Relaxed structures: LiSnBr3

In LiSnBr3, one Sn atom in 8 was replaced by Al or Ge. All runs used one cell of 40 atoms, in which the atoms and the lattice relaxed.

LiSnBr3 (R3c), relaxed in HSE06:
{"group": "R3c", "cell": {"a": 7.377, "c": 19.663}, "sites": [["Br", "18b", 0.0119, 0.4135, 0.2648], ["Li", "6a", 0, 0, 0.0006], ["Sn", "6a", 0, 0, 0.1861]]}

LiSnBr3 (R3c), relaxed in r2SCAN:
{"group": "R3c", "cell": {"a": 7.36, "c": 19.387}, "sites": [["Br", "18b", 0.0109, 0.4134, 0.2641], ["Li", "6a", 0, 0, 0.001], ["Sn", "6a", 0, 0, 0.1876]]}

Al substituting for Sn in LiSnBr3 (R3c), 1 in 8, spin-polarized, relaxed in HSE06 (doubtful: the result may have an error that comes from the set-up or the analysis):
{"group": "R3", "cell": {"a": 14.729, "c": 19.805}, "sites": [["Al", "3a", 0, 0, 0.8406], ["Br", "9b", 0.0028, 0.2072, 0.2342], ["Br", "9b", 0.0051, 0.2984, 0.7345], ["Br", "9b", 0.0064, 0.8035, 0.7335], ["Br", "9b", 0.0081, 0.7073, 0.234], ["Br", "9b", 0.0328, 0.8724, 0.4], ["Br", "9b", 0.0364, 0.1578, 0.9005], ["Br", "9b", 0.1709, 0.0375, 0.5674], ["Br", "9b", 0.1745, 0.1353, 0.0688], ["Li", "3a", 0, 0, 0.0116], ["Li", "3a", 0, 0, 0.4978], ["Li", "9b", 0.1627, 0.8292, 0.8288], ["Li", "9b", 0.1658, 0.8308, 0.3333], ["Sn", "3a", 0, 0, 0.3129], ["Sn", "9b", 0.0053, 0.5038, 0.3141], ["Sn", "9b", 0.1636, 0.3334, 0.1471]]}

Al substituting for Sn in LiSnBr3 (R3c), 1 in 8, spin-polarized, relaxed in PBEsol:
{"group": "R3", "cell": {"a": 14.295, "c": 19.02}, "sites": [["Al", "3a", 0, 0, 0.8245], ["Br", "9b", 0.0025, 0.199, 0.2381], ["Br", "9b", 0.0025, 0.3069, 0.7383], ["Br", "9b", 0.0029, 0.6967, 0.2387], ["Br", "9b", 0.0057, 0.8217, 0.7384], ["Br", "9b", 0.0192, 0.1537, 0.8994], ["Br", "9b", 0.0267, 0.864, 0.4037], ["Br", "9b", 0.1699, 0.0331, 0.5711], ["Br", "9b", 0.1739, 0.1419, 0.0707], ["Li", "3a", 0, 0, 0.0009], ["Li", "3a", 0, 0, 0.4954], ["Li", "9b", 0.0044, 0.5021, 0.4959], ["Li", "9b", 0.1669, 0.8301, 0.3324], ["Sn", "3a", 0, 0, 0.3055], ["Sn", "9b", 0.0007, 0.4999, 0.8069], ["Sn", "9b", 0.0089, 0.5063, 0.3083]]}

Al substituting for Sn in LiSnBr3 (R3c), 1 in 8, spin-polarized, relaxed in r2SCAN (doubtful: the result may have an error that comes from the set-up or the analysis):
{"group": "R3", "cell": {"a": 14.683, "c": 19.522}, "sites": [["Al", "3a", 0, 0, 0.8391], ["Br", "9b", 0.0027, 0.2075, 0.2352], ["Br", "9b", 0.0047, 0.2981, 0.7355], ["Br", "9b", 0.0056, 0.8048, 0.7339], ["Br", "9b", 0.0069, 0.7068, 0.2347], ["Br", "9b", 0.0337, 0.8724, 0.4008], ["Br", "9b", 0.0362, 0.158, 0.9011], ["Br", "9b", 0.1706, 0.0381, 0.5681], ["Br", "9b", 0.1743, 0.1351, 0.0693], ["Li", "3a", 0, 0, 0.0099], ["Li", "3a", 0, 0, 0.4971], ["Li", "9b", 0.0006, 0.5035, 0.4955], ["Li", "9b", 0.1666, 0.8315, 0.3324], ["Sn", "3a", 0, 0, 0.3115], ["Sn", "9b", 0, 0.4973, 0.8123], ["Sn", "9b", 0.0061, 0.5044, 0.3127]]}

Ge substituting for Sn in LiSnBr3 (R3c), 1 in 8, relaxed in HSE06:
{"group": "R3", "cell": {"a": 14.72, "c": 19.738}, "sites": [["Br", "9b", 0.0033, 0.2074, 0.2352], ["Br", "9b", 0.0048, 0.2981, 0.7354], ["Br", "9b", 0.0063, 0.8026, 0.7342], ["Br", "9b", 0.0074, 0.7069, 0.2346], ["Br", "9b", 0.0325, 0.8721, 0.4006], ["Br", "9b", 0.036, 0.1568, 0.9011], ["Br", "9b", 0.1713, 0.0381, 0.5677], ["Br", "9b", 0.1737, 0.1337, 0.069], ["Ge", "3a", 0, 0, 0.8272], ["Li", "3a", 0, 0, 0.0043], ["Li", "3a", 0, 0, 0.4981], ["Li", "9b", 0.0007, 0.5034, 0.4972], ["Li", "9b", 0.1659, 0.8316, 0.3332], ["Sn", "3a", 0, 0, 0.3129], ["Sn", "9b", 0.0002, 0.4976, 0.8139], ["Sn", "9b", 0.0033, 0.5022, 0.3145]]}

Ge substituting for Sn in LiSnBr3 (R3c), 1 in 8, relaxed in PBEsol:
{"group": "R3", "cell": {"a": 14.326, "c": 18.981}, "sites": [["Br", "9b", 0.0027, 0.1991, 0.2383], ["Br", "9b", 0.0037, 0.3065, 0.7383], ["Br", "9b", 0.0042, 0.698, 0.2387], ["Br", "9b", 0.005, 0.8132, 0.7381], ["Br", "9b", 0.0235, 0.1562, 0.9013], ["Br", "9b", 0.0267, 0.8646, 0.4041], ["Br", "9b", 0.1701, 0.0321, 0.5715], ["Br", "9b", 0.1724, 0.1412, 0.071], ["Ge", "3a", 0, 0, 0.8183], ["Li", "3a", 0, 0, 0.4962], ["Li", "3a", 0, 0, 0.9993], ["Li", "9b", 0.0029, 0.5025, 0.4962], ["Li", "9b", 0.1669, 0.8318, 0.3318], ["Sn", "3a", 0, 0, 0.306], ["Sn", "9b", 0.0002, 0.499, 0.807], ["Sn", "9b", 0.0057, 0.5049, 0.3079]]}

Ge substituting for Sn in LiSnBr3 (R3c), 1 in 8, relaxed in r2SCAN:
{"group": "R3", "cell": {"a": 14.679, "c": 19.466}, "sites": [["Br", "9b", 0.0031, 0.2076, 0.236], ["Br", "9b", 0.0045, 0.2978, 0.7362], ["Br", "9b", 0.0056, 0.803, 0.7346], ["Br", "9b", 0.0065, 0.7066, 0.2353], ["Br", "9b", 0.0334, 0.8723, 0.4013], ["Br", "9b", 0.0361, 0.1575, 0.9017], ["Br", "9b", 0.1709, 0.0385, 0.5684], ["Br", "9b", 0.1733, 0.1335, 0.0695], ["Ge", "3a", 0, 0, 0.8265], ["Li", "3a", 0, 0, 0.0037], ["Li", "3a", 0, 0, 0.4975], ["Li", "9b", 0.0012, 0.5031, 0.4968], ["Li", "9b", 0.1665, 0.832, 0.3324], ["Sn", "3a", 0, 0, 0.3115], ["Sn", "9b", 0.0002, 0.4979, 0.8124], ["Sn", "9b", 0.0039, 0.5028, 0.313]]}
